Relaxed structures: Pm-3m NdCd(111) on P63mc GaN(10-10)

2 cells of NdCd(111) on 3 of GaN(10-10), with [10-1] along [0001]; the film is strained by +2.0% and −4.1% in the plane and +1.1% along its normal. The learned potential PET-MAD placed the film on the substrate, for up to three pairs of terminations. DFT then relaxed up to 6 Å on each side of the interface, with the rest of the substrate held and the rest of the film rigid, and the same atoms of each slab alone.

The interface (12 Cd, 42 Ga, 42 N and 12 Nd atoms), relaxed in r2SCAN+rVV10:
108
Lattice="0 5.1828 0 -9.5471 0 0 0 0 46.08" pbc="T T F"
N -6.364 3.224 6.971
N -3.182 3.224 6.971
N 0.001 3.224 6.971
Ga -6.366 5.015 7.235
Ga -3.183 5.015 7.235
Ga -0.001 5.015 7.235
Ga -7.954 2.605 7.776
Ga -4.772 2.605 7.776
Ga -1.59 2.605 7.776
N -7.957 0.658 7.85
N -4.774 0.658 7.85
N -1.592 0.658 7.85
N -7.955 3.223 9.696
N -4.773 3.223 9.696
N -1.59 3.223 9.696
Ga -7.957 5.163 9.75
Ga -4.774 5.163 9.75
Ga -1.592 5.163 9.75
N -6.367 0.646 10.614
N -3.184 0.646 10.614
N -0.002 0.646 10.614
Ga -9.546 2.606 10.604
Ga -6.364 2.606 10.604
Ga -3.181 2.606 10.604
Ga -6.365 0 12.453
Ga -3.182 0 12.453
Ga 0 0 12.453
N -6.365 3.23 12.453
N -3.182 3.23 12.453
N 0 3.23 12.453
N -7.956 0.639 13.371
N -4.774 0.639 13.371
N -1.591 0.639 13.371
Ga -7.956 2.591 13.371
Ga -4.774 2.591 13.371
Ga -1.591 2.591 13.371
Ga -7.956 0 15.209
Ga -4.774 0 15.209
Ga -1.591 0 15.209
N -7.956 3.23 15.209
N -4.774 3.23 15.209
N -1.591 3.23 15.209
N -6.365 0.639 16.127
N -3.182 0.639 16.127
N 0 0.639 16.127
Ga -6.365 2.591 16.127
Ga -3.182 2.591 16.127
Ga 0 2.591 16.127
Ga -6.365 0 17.965
Ga -3.182 0 17.965
Ga 0 0 17.965
N -6.365 3.23 17.965
N -3.182 3.23 17.965
N 0 3.23 17.965
N -7.956 0.639 18.883
N -4.774 0.639 18.883
N -1.591 0.639 18.883
Ga -7.956 2.591 18.883
Ga -4.774 2.591 18.883
Ga -1.591 2.591 18.883
N -7.971 3.231 20.732
N -4.757 3.233 20.72
N -1.579 3.226 20.73
Ga -7.991 5.181 20.701
Ga -4.734 5.18 20.697
Ga -1.585 5.181 20.737
N -6.362 0.663 21.503
Ga -6.359 2.6 21.61
Ga -3.169 2.583 21.649
N -3.172 0.632 21.66
N -0.002 0.629 21.68
Ga -0.005 2.582 21.68
Ga -6.361 0.012 23.261
Ga -3.198 0.004 23.525
N -3.166 3.23 23.48
N -6.35 3.257 23.46
Ga -9.517 0.002 23.553
N 0 3.221 23.55
N -7.867 0.627 24.333
N -4.842 0.638 24.316
Ga -7.918 2.573 24.43
Ga -4.759 2.599 24.436
N -1.59 0.625 24.476
Ga -1.614 2.601 24.493
Nd -6.306 0.138 26.102
Nd -1.628 0.27 26.769
Cd -3.864 2.908 26.972
Cd -8.442 2.846 27.105
Cd -4.459 0.316 28.647
Cd -0.929 2.845 28.972
Nd -8.222 0.297 29.67
Nd -3.9 2.897 30.106
Cd -1.896 0.293 30.601
Cd -6.969 2.882 31.203
Nd -5.213 0.289 32.119
Nd -0.44 2.881 32.119
Cd -8.395 0.289 33.235
Cd -3.622 2.881 33.235
Nd -1.947 0.282 34.385
Nd -6.721 2.873 34.385
Cd -5.064 0.28 35.666
Cd -0.291 2.871 35.666
Nd -8.158 0.27 36.747
Nd -3.384 2.861 36.747
Cd -1.686 0.265 37.802
Cd -6.46 2.856 37.802
Nd -4.802 0.254 38.952
Nd -0.028 2.845 38.952

The strained slab of Pm-3m NdCd(111) alone (12 Cd and 12 Nd atoms), relaxed in r2SCAN+rVV10:
24
Lattice="0 5.1828 0 -9.5471 0 0 0 0 25.6" pbc="T T F"
Cd -8.48 0.295 6.782
Cd -3.805 2.883 6.936
Nd -2.003 0.292 7.72
Nd -6.92 2.885 7.824
Cd -5.155 0.294 8.541
Cd -0.493 2.884 8.816
Nd -8.312 0.293 9.969
Nd -3.673 2.886 9.989
Cd -1.942 0.294 10.998
Cd -6.778 2.884 11.124
Nd -5.106 0.293 12.143
Nd -0.333 2.884 12.143
Cd -8.288 0.293 13.259
Cd -3.515 2.884 13.259
Nd -1.84 0.285 14.409
Nd -6.614 2.877 14.409
Cd -4.957 0.283 15.691
Cd -0.184 2.875 15.691
Nd -8.051 0.274 16.772
Nd -3.277 2.865 16.772
Cd -1.579 0.269 17.827
Cd -6.353 2.86 17.827
Nd -4.695 0.258 18.976
Nd -9.469 2.849 18.976

The interface (12 Cd, 42 Ga, 42 N and 12 Nd atoms), relaxed in r2SCAN+rVV10:
108
Lattice="0 5.1828 0 -9.5471 0 0 0 0 44.8" pbc="T T F"
N -6.364 3.224 6.553
N -3.182 3.224 6.553
N 0.001 3.224 6.553
Ga -6.366 5.015 6.817
Ga -3.183 5.015 6.817
Ga -0.001 5.015 6.817
N -7.957 0.658 7.432
N -4.774 0.658 7.432
N -1.592 0.658 7.432
Ga -7.954 2.605 7.358
Ga -4.772 2.605 7.358
Ga -1.59 2.605 7.358
N -7.955 3.223 9.278
N -4.773 3.223 9.278
N -1.59 3.223 9.278
Ga -7.957 5.163 9.332
Ga -4.774 5.163 9.332
Ga -1.592 5.163 9.332
N -6.367 0.646 10.196
N -3.184 0.646 10.196
N -0.002 0.646 10.196
Ga -9.546 2.606 10.186
Ga -6.364 2.606 10.186
Ga -3.181 2.606 10.186
Ga -6.365 0 12.034
Ga -3.182 0 12.034
Ga 0 0 12.034
N -6.365 3.23 12.034
N -3.182 3.23 12.034
N 0 3.23 12.034
N -7.956 0.639 12.953
N -4.774 0.639 12.953
N -1.591 0.639 12.953
Ga -7.956 2.591 12.953
Ga -4.774 2.591 12.953
Ga -1.591 2.591 12.953
Ga -7.956 0 14.79
Ga -4.774 0 14.79
Ga -1.591 0 14.79
N -7.956 3.23 14.79
N -4.774 3.23 14.79
N -1.591 3.23 14.79
N -6.365 0.639 15.709
N -3.182 0.639 15.709
N 0 0.639 15.709
Ga -6.365 2.591 15.709
Ga -3.182 2.591 15.709
Ga 0 2.591 15.709
Ga -6.365 0 17.546
Ga -3.182 0 17.546
Ga 0 0 17.546
N -6.365 3.23 17.546
N -3.182 3.23 17.546
N 0 3.23 17.546
N -7.956 0.639 18.465
N -4.774 0.639 18.465
N -1.591 0.639 18.465
Ga -7.956 2.591 18.465
Ga -4.774 2.591 18.465
Ga -1.591 2.591 18.465
N -7.952 3.22 20.304
N -4.768 3.232 20.306
N -1.598 3.23 20.314
Ga -7.938 5.173 20.301
Ga -4.792 5.182 20.294
Ga -1.582 5.176 20.272
N -6.36 0.624 21.229
N -0.003 0.631 21.176
N -3.174 0.667 21.15
Ga -9.546 2.575 21.218
Ga -6.356 2.572 21.226
Ga -3.192 2.614 21.253
Ga -3.156 0.05 22.933
N -6.326 3.216 23.046
Ga -0.015 5.149 22.98
N -0.007 3.213 23.056
N -3.211 3.255 23.138
Ga -6.346 5.169 23.108
N -7.981 0.652 23.925
N -4.725 0.561 23.962
N -1.584 0.604 24.004
Ga -7.891 2.663 23.967
Ga -1.616 2.609 24.055
Ga -4.854 2.472 24.168
Nd -3.449 4.573 25.674
Nd -9.363 0.998 25.762
Cd -7.29 3.776 26.6
Cd -2.526 1.831 27.271
Nd -5.669 1.427 27.678
Nd -0.575 4.012 28.164
Cd -3.848 4.017 29
Cd -8.582 1.456 29.14
Nd -6.881 4.025 30.126
Nd -2.254 1.409 30.268
Cd -5.313 1.426 31.247
Cd -0.539 4.017 31.247
Nd -8.495 1.426 32.363
Nd -3.722 4.017 32.363
Cd -2.08 1.425 33.613
Cd -6.854 4.016 33.613
Nd -5.2 1.418 34.645
Nd -0.426 4.009 34.645
Cd -8.334 1.411 36.016
Cd -3.561 4.003 36.016
Nd -1.911 1.408 37.007
Nd -6.684 3.999 37.007
Cd -5.005 1.408 37.85
Cd -0.231 3.999 37.85

The strained slab of Pm-3m NdCd(111) alone (12 Cd and 12 Nd atoms), relaxed in r2SCAN+rVV10:
24
Lattice="0 5.1828 0 -9.5471 0 0 0 0 25.6" pbc="T T F"
Nd -3.831 4.022 6.948
Nd -8.633 1.43 6.969
Cd -2.215 1.428 7.885
Cd -6.965 4.023 7.912
Nd -5.348 1.431 9.057
Nd -0.581 4.02 9.054
Cd -8.505 1.43 10.162
Cd -3.733 4.024 10.165
Nd -2.092 1.43 11.312
Nd -6.843 4.021 11.322
Cd -5.199 1.429 12.335
Cd -0.425 4.021 12.335
Nd -8.381 1.429 13.451
Nd -3.607 4.021 13.451
Cd -1.966 1.428 14.701
Cd -6.74 4.02 14.701
Nd -5.085 1.421 15.732
Nd -0.312 4.013 15.732
Cd -8.22 1.415 17.104
Cd -3.446 4.006 17.104
Nd -1.796 1.411 18.095
Nd -6.57 4.003 18.095
Cd -4.89 1.411 18.938
Cd -0.117 4.003 18.938
